Relaxed structures from a DFT study of Al(C2H5)(CH3) adsorbed on Al-terminated Al3Ta(110)

They can include metastable forms and reference structures, such as a clean host or a free molecule. Learned potentials proposed many of the starting structures, and made any amorphous part.

A slab (Al67C3H8Ta18), relaxed in rev-vdW-DF2 with the first 48 atoms held:
96
Lattice="10.8783 0 0 -2.7196 12.8247 0 0 0 25" pbc="T T F"
Al 1.36 2.138 6
Al 4.079 2.138 6
Al 6.799 2.138 6
Al 9.518 2.138 6
Al -1.36 6.412 6
Al 1.36 6.412 6
Al 4.079 6.412 6
Al 6.799 6.412 6
Al -1.36 10.687 6
Al 1.36 10.687 6
Al 4.079 10.687 6
Al 6.799 10.687 6
Al 0 0 7.36
Ta 2.72 0 7.36
Al 5.439 0 7.36
Ta 8.159 0 7.36
Ta 0 4.275 7.36
Al 2.72 4.275 7.36
Ta 5.439 4.275 7.36
Al 8.159 4.275 7.36
Al 0 8.55 7.36
Ta 2.72 8.55 7.36
Al 5.439 8.55 7.36
Ta 8.159 8.55 7.36
Al 1.36 2.138 8.72
Al 4.079 2.138 8.72
Al 6.799 2.138 8.72
Al 9.518 2.138 8.72
Al -1.36 6.412 8.72
Al 1.36 6.412 8.72
Al 4.079 6.412 8.72
Al 6.799 6.412 8.72
Al -1.36 10.687 8.72
Al 1.36 10.687 8.72
Al 4.079 10.687 8.72
Al 6.799 10.687 8.72
Ta 0 0 10.079
Al 2.72 0 10.079
Ta 5.439 0 10.079
Al 8.159 0 10.079
Al 0 4.275 10.079
Ta 2.72 4.275 10.079
Al 5.439 4.275 10.079
Ta 8.159 4.275 10.079
Ta 0 8.55 10.079
Al 2.72 8.55 10.079
Ta 5.439 8.55 10.079
Al 8.159 8.55 10.079
Al 1.357 2.135 11.409
Al 4.084 2.146 11.408
Al 6.796 2.136 11.437
Al 9.515 2.132 11.396
Al -1.36 6.412 11.416
Al 1.359 6.414 11.413
Al 4.079 6.415 11.392
Al 6.8 6.41 11.411
Al -1.359 10.683 11.411
Al 1.359 10.684 11.413
Al 4.079 10.693 11.415
Al 6.802 10.686 11.413
Ta 8.171 0.007 12.784
Ta -0.002 4.274 12.781
Ta 5.436 4.279 12.81
Ta 2.717 8.554 12.787
Ta 8.161 8.551 12.79
Ta 0 12.814 12.778
Al 5.449 0.01 13.025
Al 8.163 4.247 12.993
Al 2.704 4.277 12.974
Al -0.001 8.549 13.008
Al 5.439 8.563 13.017
Al -2.709 12.81 12.995
Al 4.028 2.091 14.023
Al 9.56 2.114 14.008
Al 4.058 6.435 14.008
Al 6.819 6.434 14.038
Al 1.356 2.136 14.053
Al -1.359 6.407 14.057
Al 1.352 6.414 14.051
Al -1.361 10.683 14.052
Al 1.362 10.688 14.051
Al 4.082 10.695 14.057
Al 6.796 10.696 14.053
Al 6.85 2.084 14.185
Al 5.565 3.947 15.499
H 7.161 1.369 16.232
C 6.809 2.405 16.416
H 8.798 3.325 16.492
H 3.756 5.114 16.895
H 5.949 2.22 17.088
C 7.924 3.171 17.149
C 4.787 4.785 17.113
H 5.351 5.685 17.41
H 7.594 4.171 17.473
H 8.273 2.637 18.047
H 4.748 4.111 17.983

A slab (Al67C3H8Ta18), relaxed in rev-vdW-DF2 with the first 48 atoms held:
96
Lattice="10.8783 0 0 -2.7196 12.8247 0 0 0 25" pbc="T T F"
Al 1.36 2.138 6
Al 4.079 2.138 6
Al 6.799 2.138 6
Al 9.518 2.138 6
Al -1.36 6.412 6
Al 1.36 6.412 6
Al 4.079 6.412 6
Al 6.799 6.412 6
Al -1.36 10.687 6
Al 1.36 10.687 6
Al 4.079 10.687 6
Al 6.799 10.687 6
Al 0 0 7.36
Ta 2.72 0 7.36
Al 5.439 0 7.36
Ta 8.159 0 7.36
Ta 0 4.275 7.36
Al 2.72 4.275 7.36
Ta 5.439 4.275 7.36
Al 8.159 4.275 7.36
Al 0 8.55 7.36
Ta 2.72 8.55 7.36
Al 5.439 8.55 7.36
Ta 8.159 8.55 7.36
Al 1.36 2.138 8.72
Al 4.079 2.138 8.72
Al 6.799 2.138 8.72
Al 9.518 2.138 8.72
Al -1.36 6.412 8.72
Al 1.36 6.412 8.72
Al 4.079 6.412 8.72
Al 6.799 6.412 8.72
Al -1.36 10.687 8.72
Al 1.36 10.687 8.72
Al 4.079 10.687 8.72
Al 6.799 10.687 8.72
Ta 0 0 10.079
Al 2.72 0 10.079
Ta 5.439 0 10.079
Al 8.159 0 10.079
Al 0 4.275 10.079
Ta 2.72 4.275 10.079
Al 5.439 4.275 10.079
Ta 8.159 4.275 10.079
Ta 0 8.55 10.079
Al 2.72 8.55 10.079
Ta 5.439 8.55 10.079
Al 8.159 8.55 10.079
Al 1.361 2.14 11.411
Al 4.078 2.137 11.416
Al 6.797 2.136 11.412
Al 9.519 2.135 11.393
Al -1.357 6.404 11.408
Al 1.356 6.414 11.438
Al 4.076 6.418 11.396
Al 6.797 6.415 11.409
Al -1.358 10.689 11.416
Al 1.361 10.684 11.414
Al 4.08 10.689 11.412
Al 6.799 10.689 11.412
Ta -0.003 4.271 12.808
Ta 5.435 4.275 12.781
Ta 2.732 8.547 12.785
Ta 8.159 8.556 12.776
Ta 0.002 12.822 12.791
Ta 5.437 12.821 12.787
Al 2.723 4.303 12.992
Al 8.142 4.273 12.973
Al 0.008 8.54 13.025
Al 5.451 8.565 12.994
Al 2.718 12.823 13.011
Al 8.159 12.814 13.017
Al 1.379 2.118 14.04
Al 9.495 2.115 14.007
Al 4.12 6.436 14.007
Al 9.467 6.457 14.025
Al 4.077 10.68 14.049
Al 4.082 2.143 14.057
Al 6.791 2.136 14.051
Al 6.794 6.413 14.053
Al -1.359 10.685 14.055
Al 1.362 10.681 14.056
Al 6.8 10.69 14.055
Al 1.411 6.465 14.185
Al 0.123 4.603 15.499
H 1.732 7.17 16.235
C 1.375 6.135 16.416
H 3.36 5.205 16.482
H 9.177 3.46 16.896
C -0.664 3.769 17.111
C 2.49 5.361 17.142
H 0.519 6.322 17.093
H -0.115 2.857 17.402
H 2.156 4.361 17.464
H -0.687 4.438 17.985
H 2.844 5.89 18.041

A slab (Al67C3H8Ta18), relaxed in rev-vdW-DF2 with the first 48 atoms held:
96
Lattice="10.8783 0 0 -2.7196 12.8247 0 0 0 25" pbc="T T F"
Al 1.36 2.138 6
Al 4.079 2.138 6
Al 6.799 2.138 6
Al 9.518 2.138 6
Al -1.36 6.412 6
Al 1.36 6.412 6
Al 4.079 6.412 6
Al 6.799 6.412 6
Al -1.36 10.687 6
Al 1.36 10.687 6
Al 4.079 10.687 6
Al 6.799 10.687 6
Al 0 0 7.36
Ta 2.72 0 7.36
Al 5.439 0 7.36
Ta 8.159 0 7.36
Ta 0 4.275 7.36
Al 2.72 4.275 7.36
Ta 5.439 4.275 7.36
Al 8.159 4.275 7.36
Al 0 8.55 7.36
Ta 2.72 8.55 7.36
Al 5.439 8.55 7.36
Ta 8.159 8.55 7.36
Al 1.36 2.138 8.72
Al 4.079 2.138 8.72
Al 6.799 2.138 8.72
Al 9.518 2.138 8.72
Al -1.36 6.412 8.72
Al 1.36 6.412 8.72
Al 4.079 6.412 8.72
Al 6.799 6.412 8.72
Al -1.36 10.687 8.72
Al 1.36 10.687 8.72
Al 4.079 10.687 8.72
Al 6.799 10.687 8.72
Ta 0 0 10.079
Al 2.72 0 10.079
Ta 5.439 0 10.079
Al 8.159 0 10.079
Al 0 4.275 10.079
Ta 2.72 4.275 10.079
Al 5.439 4.275 10.079
Ta 8.159 4.275 10.079
Ta 0 8.55 10.079
Al 2.72 8.55 10.079
Ta 5.439 8.55 10.079
Al 8.159 8.55 10.079
Al 1.361 2.138 11.412
Al 4.079 2.138 11.413
Al 6.802 2.138 11.41
Al 9.515 2.138 11.408
Al -1.358 6.414 11.412
Al 1.36 6.412 11.412
Al 4.078 6.411 11.413
Al 6.799 6.412 11.414
Al -1.36 10.687 11.413
Al 1.359 10.687 11.412
Al 4.083 10.686 11.406
Al 6.796 10.687 11.409
Ta 2.72 0 12.78
Ta 8.159 -0.001 12.792
Ta 0.002 4.28 12.79
Ta 5.438 4.277 12.788
Ta 2.718 8.545 12.789
Ta 8.161 8.548 12.788
Al 0.005 0 12.98
Al 5.435 0 12.979
Al 2.721 4.275 13.01
Al 8.158 4.28 13.013
Al 5.44 8.543 13.013
Al -0.001 8.55 13.009
Al 6.779 2.159 14.045
Al 9.541 2.16 14.04
Al 1.36 6.413 14.05
Al 4.057 10.665 14.035
Al 6.821 10.666 14.043
Al 1.367 2.134 14.051
Al 4.073 2.132 14.053
Al 4.081 6.413 14.054
Al 6.799 6.412 14.055
Al 9.517 6.412 14.053
Al -1.352 10.692 14.052
Al 1.353 10.691 14.051
Al 5.436 12.822 15.654
H 2.859 12.805 16.204
H 10.745 0.046 16.31
C 9.773 0.011 16.826
C 3.789 12.749 16.799
H 3.694 10.577 17.142
H 6.522 0.841 17.421
H 9.721 0.88 17.506
H 7.05 11.939 17.469
C 3.754 11.516 17.719
H 4.656 11.448 18.347
H 2.885 11.529 18.399

A slab (Al67C3H8Ta18), relaxed in rev-vdW-DF2 with the first 48 atoms held:
96
Lattice="10.8783 0 0 -2.7196 12.8247 0 0 0 25" pbc="T T F"
Al 1.36 2.138 6
Al 4.079 2.138 6
Al 6.799 2.138 6
Al 9.518 2.138 6
Al -1.36 6.412 6
Al 1.36 6.412 6
Al 4.079 6.412 6
Al 6.799 6.412 6
Al -1.36 10.687 6
Al 1.36 10.687 6
Al 4.079 10.687 6
Al 6.799 10.687 6
Al 0 0 7.36
Ta 2.72 0 7.36
Al 5.439 0 7.36
Ta 8.159 0 7.36
Ta 0 4.275 7.36
Al 2.72 4.275 7.36
Ta 5.439 4.275 7.36
Al 8.159 4.275 7.36
Al 0 8.55 7.36
Ta 2.72 8.55 7.36
Al 5.439 8.55 7.36
Ta 8.159 8.55 7.36
Al 1.36 2.138 8.72
Al 4.079 2.138 8.72
Al 6.799 2.138 8.72
Al 9.518 2.138 8.72
Al -1.36 6.412 8.72
Al 1.36 6.412 8.72
Al 4.079 6.412 8.72
Al 6.799 6.412 8.72
Al -1.36 10.687 8.72
Al 1.36 10.687 8.72
Al 4.079 10.687 8.72
Al 6.799 10.687 8.72
Ta 0 0 10.079
Al 2.72 0 10.079
Ta 5.439 0 10.079
Al 8.159 0 10.079
Al 0 4.275 10.079
Ta 2.72 4.275 10.079
Al 5.439 4.275 10.079
Ta 8.159 4.275 10.079
Ta 0 8.55 10.079
Al 2.72 8.55 10.079
Ta 5.439 8.55 10.079
Al 8.159 8.55 10.079
Al 1.362 2.129 11.407
Al 4.076 2.139 11.438
Al 6.796 2.143 11.395
Al 9.516 2.139 11.408
Al -1.36 6.414 11.412
Al 1.361 6.414 11.417
Al 4.08 6.41 11.414
Al 6.8 6.415 11.412
Al -1.359 10.684 11.393
Al 1.361 10.69 11.411
Al 4.077 10.687 11.417
Al 6.797 10.685 11.412
Ta 8.153 0 12.784
Ta 0.001 4.28 12.777
Ta 5.453 4.271 12.784
Ta 2.721 8.547 12.789
Ta 8.156 8.546 12.787
Ta -0.004 12.823 12.806
Al 5.441 0.032 12.993
Al 2.728 4.264 13.027
Al 8.171 4.289 12.993
Al 0 8.537 13.017
Al 5.437 8.548 13.011
Al 8.141 12.82 12.972
Al 1.31 2.177 14.024
Al 6.841 2.161 14.008
Al 6.796 6.404 14.049
Al -1.384 10.663 14.007
Al 1.379 10.663 14.038
Al 9.515 2.138 14.053
Al -1.359 6.415 14.056
Al 1.362 6.411 14.056
Al 4.081 6.405 14.055
Al 4.08 10.693 14.058
Al 6.79 10.685 14.052
Al 4.134 2.199 14.191
Al 2.858 0.3 15.483
H 4.647 2.806 16.299
C 4.119 1.839 16.39
H 4.853 1.164 16.866
H -1.488 11.749 16.879
H 3.314 2.052 17.114
H 0.705 10.456 17.052
C -0.544 12.265 17.137
C 0.44 11.261 17.761
H 1.904 0.213 17.877
H 1.383 11.744 18.065
H 0.022 10.772 18.656

A slab (Al67C3H8Ta18), relaxed in rev-vdW-DF2 with the first 48 atoms held:
96
Lattice="10.8783 0 0 -2.7196 12.8247 0 0 0 25" pbc="T T F"
Al 1.36 2.138 6
Al 4.079 2.138 6
Al 6.799 2.138 6
Al 9.518 2.138 6
Al -1.36 6.412 6
Al 1.36 6.412 6
Al 4.079 6.412 6
Al 6.799 6.412 6
Al -1.36 10.687 6
Al 1.36 10.687 6
Al 4.079 10.687 6
Al 6.799 10.687 6
Al 0 0 7.36
Ta 2.72 0 7.36
Al 5.439 0 7.36
Ta 8.159 0 7.36
Ta 0 4.275 7.36
Al 2.72 4.275 7.36
Ta 5.439 4.275 7.36
Al 8.159 4.275 7.36
Al 0 8.55 7.36
Ta 2.72 8.55 7.36
Al 5.439 8.55 7.36
Ta 8.159 8.55 7.36
Al 1.36 2.138 8.72
Al 4.079 2.138 8.72
Al 6.799 2.138 8.72
Al 9.518 2.138 8.72
Al -1.36 6.412 8.72
Al 1.36 6.412 8.72
Al 4.079 6.412 8.72
Al 6.799 6.412 8.72
Al -1.36 10.687 8.72
Al 1.36 10.687 8.72
Al 4.079 10.687 8.72
Al 6.799 10.687 8.72
Ta 0 0 10.079
Al 2.72 0 10.079
Ta 5.439 0 10.079
Al 8.159 0 10.079
Al 0 4.275 10.079
Ta 2.72 4.275 10.079
Al 5.439 4.275 10.079
Ta 8.159 4.275 10.079
Ta 0 8.55 10.079
Al 2.72 8.55 10.079
Ta 5.439 8.55 10.079
Al 8.159 8.55 10.079
Al 1.363 2.137 11.409
Al 4.076 2.137 11.412
Al 6.801 2.139 11.407
Al 9.519 2.139 11.412
Al 1.36 6.412 11.414
Al 4.081 6.413 11.412
Al 6.799 6.412 11.412
Al 9.517 6.411 11.413
Al -1.356 10.688 11.408
Al 1.358 10.686 11.41
Al 4.079 10.686 11.412
Al 6.798 10.686 11.411
Ta 8.16 0 12.774
Ta -0.002 4.276 12.787
Ta 5.44 4.277 12.79
Ta 2.721 8.547 12.788
Ta 8.157 8.545 12.789
Ta 0.002 12.822 12.81
Al 5.448 0.001 12.983
Al 10.874 0 12.974
Al 2.719 4.281 13.012
Al 8.16 4.277 13.008
Al 0.001 8.543 13.014
Al 5.439 8.548 13.008
Al 6.808 2.135 14.04
Al 9.508 2.132 14.049
Al 1.334 2.164 14.043
Al 4.096 2.16 14.046
Al -1.387 10.66 14.037
Al 1.382 10.667 14.044
Al 4.088 10.689 14.047
Al 6.789 10.692 14.047
Al -1.359 6.413 14.054
Al 1.359 6.411 14.055
Al 4.078 6.41 14.053
Al 6.799 6.412 14.05
Al -0.116 12.819 15.687
H 3.254 12.712 16.055
H 8.114 12.819 16.186
C 0.903 0.015 16.745
H 5.518 1.386 16.886
C 5.475 0.286 16.956
C 1.316 12.614 17.08
H 1.32 11.525 17.292
H 0.896 0.915 17.386
H -1.809 11.975 17.432
H 3.379 12.82 17.819
H 3.563 0.238 17.974
